Relaxed structures from a DFT study of these cases:
- a 2-atom Mn cluster on α-cristobalite SiO2(101) with 4.9 single silanols per nm²
- a single Mn adatom on α-cristobalite SiO2(101) with 4.9 single silanols per nm²
- a 3-atom Mn cluster on α-cristobalite SiO2(101) with 4.9 single silanols per nm²
- a 4-atom Mn cluster on α-cristobalite SiO2(101) with 4.9 single silanols per nm²
- a 5-atom Mn cluster on α-cristobalite SiO2(101) with 4.9 single silanols per nm²
- a 6-atom Mn cluster on α-cristobalite SiO2(101) with 4.9 single silanols per nm²

They can include metastable forms and reference structures, such as a clean host or a free molecule. Learned potentials proposed many of the starting structures, and made any amorphous part.

A slab (H16Mn4O64Si32, net moment 8 μB), relaxed in PBEsol with the first 40 atoms held:
116
Lattice="12.8567 0 0 -2.0524 12.6918 0 0 0 26.8" pbc="T T F"
H 7.08 2.814 2
H 3.353 5.987 2
H -0.375 9.16 2
H 8.755 12.333 2
H 1.73 0.184 2.474
H 10.859 3.357 2.474
H 7.132 6.53 2.474
H 3.405 9.703 2.474
O 5.86 1.102 3.332
O 2.133 4.275 3.332
O 11.262 7.448 3.332
O 7.535 10.621 3.332
Si 6.589 2.542 3.355
Si 2.862 5.715 3.355
Si -0.866 8.888 3.355
Si 8.264 12.061 3.355
Si 2.254 0.294 3.843
O 9.267 0.518 3.774
Si 11.383 3.467 3.843
O 5.539 3.691 3.774
Si 7.656 6.64 3.843
O 1.812 6.864 3.774
Si 3.929 9.813 3.843
O 10.941 10.037 3.774
O 0 2.816 3.898
O 9.129 5.989 3.898
O 5.402 9.162 3.898
O 1.675 12.335 3.898
Si 5.232 0.017 4.345
O 2.383 1.84 4.29
Si 1.505 3.19 4.345
O 11.512 5.013 4.29
Si 10.634 6.363 4.345
O 7.785 8.186 4.29
Si 6.907 9.536 4.345
O 4.058 11.359 4.29
O 7.806 2.578 4.414
O 4.078 5.75 4.414
O 0.351 8.923 4.414
O 9.48 12.096 4.414
Si 9.105 1.719 4.86
O 10.416 2.67 4.883
Si 5.384 4.889 4.859
O 6.681 5.859 4.881
Si 1.656 8.065 4.869
O 2.961 9.024 4.878
Si 10.782 11.235 4.872
O -0.769 12.195 4.882
O 5.231 0.671 5.832
O 1.486 3.81 5.842
O 10.679 7.021 5.823
O 6.916 10.174 5.838
O 8.872 1.151 6.361
O 5.237 4.268 6.351
O 1.503 7.506 6.386
O 10.593 10.673 6.388
O 9.268 5.314 7.231
Si 4.589 0.42 7.295
Si 0.886 3.615 7.336
Si 10.026 6.75 7.275
Si 6.286 9.973 7.309
O 1.763 11.685 7.268
O 0.133 2.176 7.421
O 5.494 8.556 7.365
O 8.963 7.941 7.593
O 3.55 1.601 7.695
O -0.134 4.822 7.679
O 5.273 11.182 7.659
Si 9.42 1.343 7.88
Si 5.759 4.493 7.877
Si 1.968 7.723 7.935
Si 11.079 10.842 7.936
O 10.873 0.647 8.028
O 7.235 3.903 8.16
O 5.859 6.08 8.188
O 3.445 7.088 8.201
O -0.293 10.242 8.162
O 9.617 2.899 8.279
O 2.116 9.291 8.317
O 5.772 0.478 8.405
O 2.128 3.709 8.377
Si 8.789 4.287 8.408
O 11.167 6.806 8.418
Si 5.002 7.423 8.41
O 7.474 10.001 8.415
Si 1.248 10.656 8.428
O -1.678 12.396 8.382
Si 12.379 1.085 8.455
Si 3.402 2.803 8.781
Si -0.367 5.949 8.844
Si 8.748 9.052 8.757
Si 5.037 12.32 8.8
O 8.384 0.601 8.892
O 4.731 3.716 8.855
O 0.907 6.963 8.886
O 10.054 10.005 8.894
O 12.488 1.765 9.928
O 9.044 4.984 9.864
O 1.443 11.371 9.887
O 5.333 7.936 9.973
H 6.312 8.039 10.144
O 8.267 8.302 10.143
H 9.971 4.947 10.194
O 4.64 11.664 10.244
O 3.083 2.175 10.279
O -0.732 5.306 10.287
H 8.678 7.436 10.338
H 2.348 11.32 10.256
H 3.118 1.202 10.38
H 12.192 1.27 10.706
H 5.248 11.032 10.658
H 0.058 4.944 10.828
Mn 4.263 6.875 11.497
Mn 2.242 3.615 11.722
Mn 2.066 6.073 11.805
Mn 4.157 4.851 12.621

A slab (H16Mn4O64Si32, net moment 8 μB), relaxed in rev-vdW-DF2 with the first 40 atoms held:
116
Lattice="12.8567 0 0 -2.0524 12.6918 0 0 0 26.8" pbc="T T F"
H 7.08 2.814 2
H 3.353 5.987 2
H -0.375 9.16 2
H 8.755 12.333 2
H 1.73 0.184 2.474
H 10.859 3.357 2.474
H 7.132 6.53 2.474
H 3.405 9.703 2.474
O 5.86 1.102 3.332
O 2.133 4.275 3.332
O 11.262 7.448 3.332
O 7.535 10.621 3.332
Si 6.589 2.542 3.355
Si 2.862 5.715 3.355
Si -0.866 8.888 3.355
Si 8.264 12.061 3.355
Si 2.254 0.294 3.843
O 9.267 0.518 3.774
Si 11.383 3.467 3.843
O 5.539 3.691 3.774
Si 7.656 6.64 3.843
O 1.812 6.864 3.774
Si 3.929 9.813 3.843
O 10.941 10.037 3.774
O 0 2.816 3.898
O 9.129 5.989 3.898
O 5.402 9.162 3.898
O 1.675 12.335 3.898
Si 5.232 0.017 4.345
O 2.383 1.84 4.29
Si 1.505 3.19 4.345
O 11.512 5.013 4.29
Si 10.634 6.363 4.345
O 7.785 8.186 4.29
Si 6.907 9.536 4.345
O 4.058 11.359 4.29
O 7.806 2.578 4.414
O 4.078 5.75 4.414
O 0.351 8.923 4.414
O 9.48 12.096 4.414
Si 9.103 1.716 4.866
O 10.417 2.67 4.893
Si 5.381 4.886 4.866
O 6.684 5.856 4.891
Si 1.654 8.062 4.875
O 2.963 9.023 4.889
Si 10.78 11.233 4.875
O -0.767 12.193 4.892
O 5.242 0.673 5.834
O 1.498 3.824 5.841
O 10.672 7.022 5.828
O 6.92 10.186 5.836
O 8.863 1.124 6.359
O 5.209 4.259 6.355
O 1.488 7.489 6.388
O 10.573 10.653 6.384
O 9.264 5.301 7.243
Si 4.596 0.409 7.297
Si 0.883 3.604 7.329
Si 10.017 6.745 7.283
O 5.511 8.527 7.331
Si 6.281 9.964 7.304
O 1.784 11.661 7.266
O 0.132 2.157 7.373
O 8.951 7.934 7.615
O 3.54 1.584 7.684
O -0.151 4.803 7.68
O 5.246 11.158 7.664
Si 9.436 1.308 7.873
Si 5.755 4.463 7.879
Si 1.979 7.689 7.935
Si 11.094 10.82 7.923
O 10.893 0.604 7.998
O 7.23 3.839 8.114
O -0.28 10.19 8.108
O 5.888 6.051 8.204
O 3.458 7.04 8.174
O 9.639 2.87 8.263
O 2.141 9.259 8.326
O 5.772 0.471 8.42
Si 12.401 1.06 8.42
O 2.109 3.682 8.396
Si 8.778 4.244 8.395
O 11.165 6.801 8.428
Si 5.016 7.398 8.386
O 7.465 9.996 8.421
Si 1.255 10.619 8.412
O -1.632 12.38 8.361
Si 3.392 2.775 8.79
Si -0.37 5.935 8.848
Si 8.749 9.06 8.774
Si 5.037 12.302 8.813
O 8.402 0.567 8.893
O 4.719 3.7 8.865
O 0.92 6.93 8.896
O 10.064 10.009 8.898
O 12.498 1.76 9.891
O 8.983 4.919 9.871
O 5.307 7.95 9.946
O 1.395 11.339 9.881
H 6.274 8.06 10.144
H 9.886 4.861 10.248
O 8.288 8.338 10.182
O 3.099 2.117 10.283
O -0.736 5.284 10.292
H 2.259 11.241 10.324
O 4.659 11.645 10.264
H 3.111 1.141 10.357
H 8.722 7.501 10.429
H 12.29 1.248 10.686
H 5.299 11.065 10.703
H 0.019 4.914 10.843
Mn 4.287 6.946 11.595
Mn 2.341 3.518 11.885
Mn 2.104 6.004 11.977
Mn 4.324 4.813 12.641

A slab (H16Mn4O64Si32, net moment 10 μB), relaxed in PBEsol with the first 40 atoms held:
116
Lattice="12.8567 0 0 -2.0524 12.6918 0 0 0 26.8" pbc="T T F"
H 7.08 2.814 2
H 3.353 5.987 2
H -0.375 9.16 2
H 8.755 12.333 2
H 1.73 0.184 2.474
H 10.859 3.357 2.474
H 7.132 6.53 2.474
H 3.405 9.703 2.474
O 5.86 1.102 3.332
O 2.133 4.275 3.332
O 11.262 7.448 3.332
O 7.535 10.621 3.332
Si 6.589 2.542 3.355
Si 2.862 5.715 3.355
Si -0.866 8.888 3.355
Si 8.264 12.061 3.355
Si 2.254 0.294 3.843
O 9.267 0.518 3.774
Si 11.383 3.467 3.843
O 5.539 3.691 3.774
Si 7.656 6.64 3.843
O 1.812 6.864 3.774
Si 3.929 9.813 3.843
O 10.941 10.037 3.774
O 0 2.816 3.898
O 9.129 5.989 3.898
O 5.402 9.162 3.898
O 1.675 12.335 3.898
Si 5.232 0.017 4.345
O 2.383 1.84 4.29
Si 1.505 3.19 4.345
O 11.512 5.013 4.29
Si 10.634 6.363 4.345
O 7.785 8.186 4.29
Si 6.907 9.536 4.345
O 4.058 11.359 4.29
O 7.806 2.578 4.414
O 4.078 5.75 4.414
O 0.351 8.923 4.414
O 9.48 12.096 4.414
Si 9.108 1.719 4.874
O 10.417 2.674 4.88
Si 5.374 4.889 4.869
O 6.686 5.842 4.881
Si 1.657 8.067 4.864
O 2.96 9.026 4.879
Si 10.781 11.237 4.872
O -0.769 12.195 4.88
O 5.262 0.665 5.827
O 1.514 3.835 5.829
O 10.678 6.969 5.848
O 6.927 10.171 5.835
O 8.933 1.172 6.397
O 5.113 4.333 6.372
O 1.486 7.517 6.382
O 10.593 10.695 6.396
O 1.696 11.706 7.222
Si 4.561 0.422 7.259
O 0.042 2.182 7.273
Si 0.839 3.604 7.274
O 9.129 5.36 7.27
Si 9.978 6.741 7.29
O 5.483 8.491 7.267
Si 6.26 9.92 7.286
O 3.536 1.639 7.567
O -0.183 4.817 7.602
O 8.995 7.998 7.57
O 5.23 11.133 7.61
Si 5.606 4.504 7.916
Si 1.939 7.76 7.927
Si 9.34 1.408 7.962
Si 11.031 10.891 7.955
O 7.074 3.86 8.079
O 3.399 7.144 8.24
O -0.342 10.309 8.235
O 10.822 0.814 8.273
O 5.742 6.065 8.332
O 2.05 9.328 8.315
O 5.708 0.436 8.406
Si 12.379 1.168 8.435
O 9.448 2.973 8.354
O 2.004 3.645 8.398
Si 8.583 4.348 8.435
Si 4.967 7.483 8.448
O 7.42 9.962 8.422
Si 1.212 10.709 8.423
O -1.727 12.463 8.361
O 11.119 6.742 8.457
Si 3.29 2.724 8.752
Si -0.367 5.932 8.763
Si 8.728 9.059 8.773
Si 4.976 12.25 8.766
O 8.29 0.573 8.882
O 4.576 3.701 8.896
O 0.856 6.987 8.859
O 9.991 10.08 8.904
O 8.713 5.148 9.844
O -0.121 1.9 9.896
O 5.257 8.191 9.895
O 1.487 11.45 9.859
H 0.852 1.902 10.125
O 2.82 1.934 10.116
O 8.347 8.253 10.144
H 3.161 1.024 10.239
O -0.449 5.085 10.18
H 8.615 7.307 10.191
H 6.198 8.154 10.18
H 2.424 11.415 10.157
O 4.582 11.508 10.173
H 4.936 10.609 10.312
H 9.069 4.636 10.658
H -0.598 5.575 11.028
Mn 11.698 3.208 11.153
Mn 9.618 2.482 12.011
Mn 10.38 4.729 12.753
Mn 11.84 2.883 13.503

A slab (H16Mn4O64Si32, net moment 10 μB), relaxed in rev-vdW-DF2 with the first 40 atoms held:
116
Lattice="12.8567 0 0 -2.0524 12.6918 0 0 0 26.8" pbc="T T F"
H 7.08 2.814 2
H 3.353 5.987 2
H -0.375 9.16 2
H 8.755 12.333 2
H 1.73 0.184 2.474
H 10.859 3.357 2.474
H 7.132 6.53 2.474
H 3.405 9.703 2.474
O 5.86 1.102 3.332
O 2.133 4.275 3.332
O 11.262 7.448 3.332
O 7.535 10.621 3.332
Si 6.589 2.542 3.355
Si 2.862 5.715 3.355
Si -0.866 8.888 3.355
Si 8.264 12.061 3.355
Si 2.254 0.294 3.843
O 9.267 0.518 3.774
Si 11.383 3.467 3.843
O 5.539 3.691 3.774
Si 7.656 6.64 3.843
O 1.812 6.864 3.774
Si 3.929 9.813 3.843
O 10.941 10.037 3.774
O 0 2.816 3.898
O 9.129 5.989 3.898
O 5.402 9.162 3.898
O 1.675 12.335 3.898
Si 5.232 0.017 4.345
O 2.383 1.84 4.29
Si 1.505 3.19 4.345
O 11.512 5.013 4.29
Si 10.634 6.363 4.345
O 7.785 8.186 4.29
Si 6.907 9.536 4.345
O 4.058 11.359 4.29
O 7.806 2.578 4.414
O 4.078 5.75 4.414
O 0.351 8.923 4.414
O 9.48 12.096 4.414
Si 9.106 1.716 4.876
O 10.418 2.674 4.891
Si 5.373 4.886 4.872
O 6.687 5.843 4.891
Si 1.654 8.063 4.869
O 2.961 9.024 4.89
Si 10.78 11.234 4.876
O -0.767 12.195 4.891
O 5.259 0.668 5.832
O 1.518 3.847 5.83
O 10.676 6.989 5.845
O 6.926 10.177 5.839
O 8.918 1.143 6.389
O 5.112 4.303 6.367
O 1.465 7.483 6.376
O 10.58 10.67 6.391
O 1.732 11.678 7.242
Si 4.571 0.413 7.273
O 0.082 2.154 7.264
Si 0.853 3.596 7.279
O 9.157 5.344 7.257
Si 9.984 6.745 7.292
O 5.499 8.48 7.279
Si 6.263 9.921 7.296
O 3.529 1.617 7.599
O -0.198 4.784 7.624
O 8.978 7.983 7.6
O 5.221 11.124 7.632
Si 9.374 1.367 7.942
Si 5.645 4.471 7.9
Si 1.961 7.702 7.915
Si 11.065 10.854 7.941
O 7.114 3.803 8.033
O 10.856 0.741 8.207
O 3.425 7.055 8.171
O -0.313 10.233 8.175
O 9.518 2.939 8.326
O 5.811 6.038 8.303
O 2.102 9.273 8.299
O -1.659 12.431 8.342
O 5.723 0.444 8.422
Si 12.409 1.119 8.405
O 2.02 3.645 8.407
Si 8.622 4.3 8.401
Si 4.983 7.431 8.428
O 7.427 9.969 8.435
Si 1.239 10.644 8.412
O 11.132 6.752 8.456
Si 3.31 2.728 8.774
Si -0.37 5.913 8.782
Si 8.737 9.067 8.794
Si 4.99 12.255 8.787
O 8.323 0.561 8.888
O 4.615 3.689 8.897
O 0.883 6.942 8.87
O 10.018 10.07 8.908
O 8.736 5.085 9.825
O -0.165 1.847 9.886
O 5.205 8.108 9.904
O 1.458 11.351 9.877
H 0.785 1.856 10.167
O 2.863 1.977 10.168
O -0.494 5.071 10.199
O 8.374 8.293 10.191
H 2.372 11.306 10.225
O 4.608 11.542 10.215
H 8.689 7.372 10.289
H 6.119 8.058 10.25
H 3.246 1.1 10.355
H 5.03 10.69 10.423
H 9.035 4.563 10.634
H -0.613 5.573 11.036
Mn 11.579 3.086 11.22
Mn 9.439 2.306 12.121
Mn 10.34 4.562 12.917
Mn 11.73 2.553 13.597

A slab (H16Mn5O64Si32, net moment 3 μB), relaxed in r2SCAN+rVV10 with the first 40 atoms held:
117
Lattice="12.8567 0 0 -2.0524 12.6918 0 0 0 26.8" pbc="T T F"
H 7.08 2.814 2
H 3.353 5.987 2
H -0.375 9.16 2
H 8.755 12.333 2
H 1.73 0.184 2.474
H 10.859 3.357 2.474
H 7.132 6.53 2.474
H 3.405 9.703 2.474
O 5.86 1.102 3.332
O 2.133 4.275 3.332
O 11.262 7.448 3.332
O 7.535 10.621 3.332
Si 6.589 2.542 3.355
Si 2.862 5.715 3.355
Si -0.866 8.888 3.355
Si 8.264 12.061 3.355
Si 2.254 0.294 3.843
O 9.267 0.518 3.774
Si 11.383 3.467 3.843
O 5.539 3.691 3.774
Si 7.656 6.64 3.843
O 1.812 6.864 3.774
Si 3.929 9.813 3.843
O 10.941 10.037 3.774
O 0 2.816 3.898
O 9.129 5.989 3.898
O 5.402 9.162 3.898
O 1.675 12.335 3.898
Si 5.232 0.017 4.345
O 2.383 1.84 4.29
Si 1.505 3.19 4.345
O 11.512 5.013 4.29
Si 10.634 6.363 4.345
O 7.785 8.186 4.29
Si 6.907 9.536 4.345
O 4.058 11.359 4.29
O 7.806 2.578 4.414
O 4.078 5.75 4.414
O 0.351 8.923 4.414
O 9.48 12.096 4.414
Si 9.101 1.717 4.844
Si 5.38 4.889 4.847
O 10.405 2.673 4.866
O 6.678 5.851 4.865
Si 1.654 8.066 4.86
O 2.956 9.022 4.863
Si 10.778 11.239 4.856
O -0.774 12.192 4.863
O 5.286 0.67 5.814
O 1.503 3.817 5.832
O 10.629 6.992 5.836
O 6.903 10.207 5.809
O 8.869 1.114 6.321
O 5.216 4.268 6.328
O 1.506 7.52 6.377
O 10.586 10.68 6.361
Si 4.61 0.402 7.244
O 1.789 11.671 7.195
O 0.068 2.206 7.342
Si 0.87 3.607 7.302
Si 10.025 6.793 7.317
O 5.546 8.556 7.314
Si 6.284 9.999 7.275
O 9.23 5.381 7.368
O 3.557 1.585 7.562
O 5.247 11.178 7.641
O -0.097 4.845 7.655
O 9.011 8 7.678
Si 9.423 1.313 7.826
Si 5.708 4.487 7.856
Si 1.991 7.734 7.914
Si -1.754 10.906 7.884
O 10.873 0.638 7.975
O 7.182 3.874 8.117
O -0.283 10.276 8.077
O 9.594 2.888 8.156
O 5.831 6.068 8.151
O 3.471 7.132 8.165
O 2.101 9.298 8.305
O 7.494 10.07 8.338
O -1.628 12.467 8.266
O 5.747 0.444 8.39
Si 12.364 1.106 8.399
O 2.075 3.595 8.385
Si 8.728 4.222 8.371
O 11.21 6.814 8.409
Si 5.031 7.446 8.37
Si 1.252 10.667 8.353
Si 3.385 2.718 8.7
O 8.372 0.609 8.833
O 4.667 3.687 8.792
Si -0.328 5.961 8.816
Si 8.775 9.182 8.765
Si 5.036 12.322 8.778
O 0.951 6.955 8.87
O 10.08 10.121 8.867
O 1.428 11.432 9.787
O 12.288 1.677 9.902
O 8.921 4.721 9.942
O 5.375 8.016 9.886
H 6.308 8.289 10.015
H 3.279 0.973 10.14
O 3.144 1.935 10.133
O -0.691 5.296 10.244
O 8.269 8.592 10.196
O 4.714 11.675 10.229
H 0.151 2.146 10.348
H 9.844 4.776 10.251
H 2.231 11.24 10.285
H 8.718 7.887 10.677
H 0.041 4.899 10.774
H 5.431 11.417 10.812
Mn 7.322 5.187 11.436
Mn 2.696 5.564 11.624
Mn 5.107 6.701 11.69
Mn 2.605 3.017 12.03
Mn 5.049 4.217 12.342

A slab (H16Mn5O64Si32, net moment 23 μB), relaxed in r2SCAN+rVV10 with the first 40 atoms held:
117
Lattice="12.8567 0 0 -2.0524 12.6918 0 0 0 26.8" pbc="T T F"
H 7.08 2.814 2
H 3.353 5.987 2
H -0.375 9.16 2
H 8.755 12.333 2
H 1.73 0.184 2.474
H 10.859 3.357 2.474
H 7.132 6.53 2.474
H 3.405 9.703 2.474
O 5.86 1.102 3.332
O 2.133 4.275 3.332
O 11.262 7.448 3.332
O 7.535 10.621 3.332
Si 6.589 2.542 3.355
Si 2.862 5.715 3.355
Si -0.866 8.888 3.355
Si 8.264 12.061 3.355
Si 2.254 0.294 3.843
O 9.267 0.518 3.774
Si 11.383 3.467 3.843
O 5.539 3.691 3.774
Si 7.656 6.64 3.843
O 1.812 6.864 3.774
Si 3.929 9.813 3.843
O 10.941 10.037 3.774
O 0 2.816 3.898
O 9.129 5.989 3.898
O 5.402 9.162 3.898
O 1.675 12.335 3.898
Si 5.232 0.017 4.345
O 2.383 1.84 4.29
Si 1.505 3.19 4.345
O 11.512 5.013 4.29
Si 10.634 6.363 4.345
O 7.785 8.186 4.29
Si 6.907 9.536 4.345
O 4.058 11.359 4.29
O 7.806 2.578 4.414
O 4.078 5.75 4.414
O 0.351 8.923 4.414
O 9.48 12.096 4.414
Si 9.101 1.717 4.849
Si 5.38 4.897 4.838
Si 10.78 11.238 4.85
O 10.407 2.67 4.866
O 6.683 5.847 4.865
Si 1.649 8.064 4.855
O 2.952 9.019 4.862
O -0.776 12.197 4.863
O 5.247 0.661 5.827
O 1.531 3.794 5.845
O 10.633 7.003 5.827
O 6.955 10.167 5.827
O 8.877 1.136 6.339
O 5.195 4.308 6.326
O 10.602 10.657 6.342
O 1.454 7.488 6.351
O 5.502 8.511 7.242
O 1.837 11.608 7.232
Si 4.629 0.35 7.281
O 0.062 2.155 7.287
Si 0.876 3.551 7.297
O 9.307 5.313 7.318
Si 10.034 6.766 7.305
Si 6.315 9.909 7.284
O 5.299 11.121 7.613
O 3.558 1.506 7.674
O -0.105 4.772 7.658
O 8.991 7.929 7.693
Si 5.73 4.531 7.832
Si 9.403 1.292 7.86
Si 1.996 7.653 7.872
Si -1.744 10.848 7.867
O 10.863 0.622 8.012
O 7.189 3.871 8.036
O 3.468 7.014 8.022
O -0.267 10.233 8.067
O 5.863 6.084 8.222
Si 12.381 1.06 8.347
O 9.567 2.854 8.255
O 2.116 9.21 8.284
O -1.632 12.415 8.261
O 5.798 0.408 8.392
O 2.047 3.502 8.424
Si 8.727 4.223 8.356
O 11.241 6.806 8.375
Si 4.992 7.447 8.355
O 7.472 9.916 8.408
Si 1.275 10.584 8.367
Si 3.416 2.716 8.721
O 4.671 3.726 8.761
Si -0.328 5.925 8.78
Si 8.804 9.087 8.829
O 10.077 10.085 8.828
Si 5.056 12.226 8.769
O 8.376 0.539 8.853
O 0.98 6.867 8.852
O 12.536 1.764 9.81
O 5.213 8.173 9.785
O 1.435 11.287 9.826
O 8.804 4.829 9.886
H 9.679 5.055 10.24
O -0.73 5.263 10.208
H 2.319 11.26 10.215
O 4.702 11.51 10.183
O 3.474 2.188 10.285
O 8.72 8.502 10.323
H 5.105 10.655 10.369
H 3.067 1.349 10.529
H 12.224 1.278 10.576
H -0.188 4.548 10.552
H 5.432 7.619 10.573
H 7.967 7.978 10.638
Mn 7.025 5.173 11.289
Mn 4.939 3.482 11.356
Mn 4.652 5.885 12.338
Mn 6.903 6.789 13.352
Mn 6.146 4.189 13.73

A slab (H16Mn5O64Si32, net moment 23 μB), relaxed in r2SCAN+rVV10 with the first 40 atoms held:
117
Lattice="12.8567 0 0 -2.0524 12.6918 0 0 0 26.8" pbc="T T F"
H 7.08 2.814 2
H 3.353 5.987 2
H -0.375 9.16 2
H 8.755 12.333 2
H 1.73 0.184 2.474
H 10.859 3.357 2.474
H 7.132 6.53 2.474
H 3.405 9.703 2.474
O 5.86 1.102 3.332
O 2.133 4.275 3.332
O 11.262 7.448 3.332
O 7.535 10.621 3.332
Si 6.589 2.542 3.355
Si 2.862 5.715 3.355
Si -0.866 8.888 3.355
Si 8.264 12.061 3.355
Si 2.254 0.294 3.843
O 9.267 0.518 3.774
Si 11.383 3.467 3.843
O 5.539 3.691 3.774
Si 7.656 6.64 3.843
O 1.812 6.864 3.774
Si 3.929 9.813 3.843
O 10.941 10.037 3.774
O 0 2.816 3.898
O 9.129 5.989 3.898
O 5.402 9.162 3.898
O 1.675 12.335 3.898
Si 5.232 0.017 4.345
O 2.383 1.84 4.29
Si 1.505 3.19 4.345
O 11.512 5.013 4.29
Si 10.634 6.363 4.345
O 7.785 8.186 4.29
Si 6.907 9.536 4.345
O 4.058 11.359 4.29
O 7.806 2.578 4.414
O 4.078 5.75 4.414
O 0.351 8.923 4.414
O 9.48 12.096 4.414
Si 9.102 1.717 4.848
Si 5.382 4.895 4.837
O 10.406 2.672 4.867
O 6.681 5.851 4.865
Si 1.649 8.064 4.855
O 2.953 9.019 4.863
Si 10.78 11.237 4.851
O -0.776 12.197 4.864
O 5.231 0.666 5.827
O 1.527 3.803 5.841
O 10.638 7.011 5.822
O 6.945 10.171 5.826
O 8.885 1.134 6.339
O 5.223 4.279 6.318
O 1.454 7.482 6.348
O 10.598 10.654 6.344
Si 4.623 0.399 7.297
O 0.071 2.175 7.302
Si 0.879 3.576 7.299
O 9.289 5.349 7.32
Si 10.029 6.797 7.296
O 5.474 8.568 7.288
Si 6.305 9.953 7.289
O 1.826 11.658 7.277
O -0.114 4.797 7.644
O 5.309 11.181 7.61
O 3.578 1.577 7.693
O 8.992 7.972 7.663
Si 5.739 4.544 7.823
Si 9.42 1.307 7.855
Si 1.999 7.665 7.867
Si -1.736 10.849 7.866
O 10.878 0.637 8.014
O 3.467 7.016 8.023
O 7.198 3.889 8.084
O 5.887 6.11 8.139
O -0.263 10.229 8.057
O 9.592 2.878 8.219
O -1.623 12.419 8.247
Si 8.744 4.236 8.347
O 2.126 9.227 8.252
O 5.81 0.462 8.389
Si 12.399 1.068 8.352
O 2.046 3.555 8.424
O 11.231 6.83 8.371
Si 4.994 7.446 8.351
O 7.472 9.96 8.405
Si 1.275 10.595 8.38
Si 3.42 2.779 8.757
O 4.663 3.806 8.773
Si -0.334 5.948 8.768
Si 8.796 9.115 8.811
O 10.083 10.092 8.838
Si 5.06 12.279 8.774
O 8.392 0.58 8.863
O 0.974 6.888 8.851
O 12.559 1.751 9.824
O 5.236 8.06 9.83
O 8.898 4.822 9.892
O 1.401 11.24 9.862
H 9.8 5.035 10.189
O -0.756 5.285 10.192
H 2.284 11.298 10.246
O 4.699 11.564 10.184
O 3.453 2.292 10.321
O 8.658 8.483 10.287
H 5.151 10.748 10.423
H 12.251 1.251 10.584
H 2.852 1.615 10.645
H -0.182 4.619 10.581
H 5.344 7.392 10.551
H 7.802 8.143 10.574
Mn 7.281 4.978 11.317
Mn 4.845 3.747 11.587
Mn 5.543 6.076 12.824
Mn 6.739 3.926 13.712
Mn 4.067 4.303 14.096

A slab (H16Mn5O64Si32, net moment 13 μB), relaxed in r2SCAN+rVV10 with the first 40 atoms held:
117
Lattice="12.8567 0 0 -2.0524 12.6918 0 0 0 26.8" pbc="T T F"
H 7.08 2.814 2
H 3.353 5.987 2
H -0.375 9.16 2
H 8.755 12.333 2
H 1.73 0.184 2.474
H 10.859 3.357 2.474
H 7.132 6.53 2.474
H 3.405 9.703 2.474
O 5.86 1.102 3.332
O 2.133 4.275 3.332
O 11.262 7.448 3.332
O 7.535 10.621 3.332
Si 6.589 2.542 3.355
Si 2.862 5.715 3.355
Si -0.866 8.888 3.355
Si 8.264 12.061 3.355
Si 2.254 0.294 3.843
O 9.267 0.518 3.774
Si 11.383 3.467 3.843
O 5.539 3.691 3.774
Si 7.656 6.64 3.843
O 1.812 6.864 3.774
Si 3.929 9.813 3.843
O 10.941 10.037 3.774
O 0 2.816 3.898
O 9.129 5.989 3.898
O 5.402 9.162 3.898
O 1.675 12.335 3.898
Si 5.232 0.017 4.345
O 2.383 1.84 4.29
Si 1.505 3.19 4.345
O 11.512 5.013 4.29
Si 10.634 6.363 4.345
O 7.785 8.186 4.29
Si 6.907 9.536 4.345
O 4.058 11.359 4.29
O 7.806 2.578 4.414
O 4.078 5.75 4.414
O 0.351 8.923 4.414
O 9.48 12.096 4.414
Si 9.101 1.716 4.845
Si 5.38 4.89 4.847
O 10.405 2.672 4.866
O 6.679 5.851 4.865
Si 1.655 8.067 4.859
O 2.956 9.023 4.862
Si 10.778 11.238 4.858
O -0.774 12.192 4.863
O 5.283 0.675 5.812
O 1.512 3.808 5.838
O 10.624 6.992 5.838
O 6.899 10.216 5.802
O 8.868 1.111 6.321
O 5.21 4.273 6.328
O 1.508 7.522 6.375
O 10.591 10.671 6.361
Si 4.606 0.39 7.238
O 1.791 11.657 7.178
O 0.067 2.188 7.329
Si 0.872 3.588 7.304
Si 10.025 6.773 7.321
O 5.583 8.531 7.306
Si 6.296 9.986 7.272
O 9.243 5.352 7.352
O 3.543 1.562 7.567
O -0.091 4.827 7.662
O 9.004 7.965 7.71
O 5.239 11.144 7.65
Si 9.412 1.299 7.831
Si 5.71 4.475 7.855
Si 2.005 7.733 7.908
Si -1.759 10.885 7.889
O 10.865 0.627 7.982
O 7.183 3.861 8.107
O -0.281 10.271 8.088
O 9.585 2.869 8.176
O 5.831 6.049 8.18
O 3.485 7.136 8.153
O 2.106 9.296 8.309
O 7.52 10.083 8.314
Si 1.255 10.663 8.347
O -1.637 12.449 8.272
O 5.742 0.432 8.383
Si 12.359 1.089 8.386
O 2.062 3.563 8.407
Si 8.728 4.213 8.373
O 11.217 6.79 8.406
Si 5.046 7.44 8.375
Si 3.389 2.701 8.7
O 8.364 0.58 8.829
O 4.671 3.662 8.784
Si -0.309 5.959 8.81
Si 8.767 9.162 8.781
Si 5.024 12.299 8.774
O 0.969 6.95 8.863
O 10.085 10.091 8.871
O 1.444 11.443 9.775
O 12.306 1.675 9.888
O 8.916 4.733 9.931
O 5.378 8.031 9.881
H 6.324 8.267 10.016
H 3.263 0.937 10.118
O 3.154 1.905 10.136
O 8.227 8.616 10.212
H 2.286 11.301 10.227
O 4.668 11.666 10.225
H 0.193 2.13 10.297
H 9.833 4.777 10.252
O -0.637 5.301 10.251
H 8.473 7.78 10.648
H 0.106 5.016 10.819
H 5.354 11.251 10.752
Mn 7.377 5.253 11.568
Mn 5.131 6.757 11.711
Mn 2.749 5.584 11.949
Mn 2.839 3.012 11.99
Mn 5.057 4.296 12.432
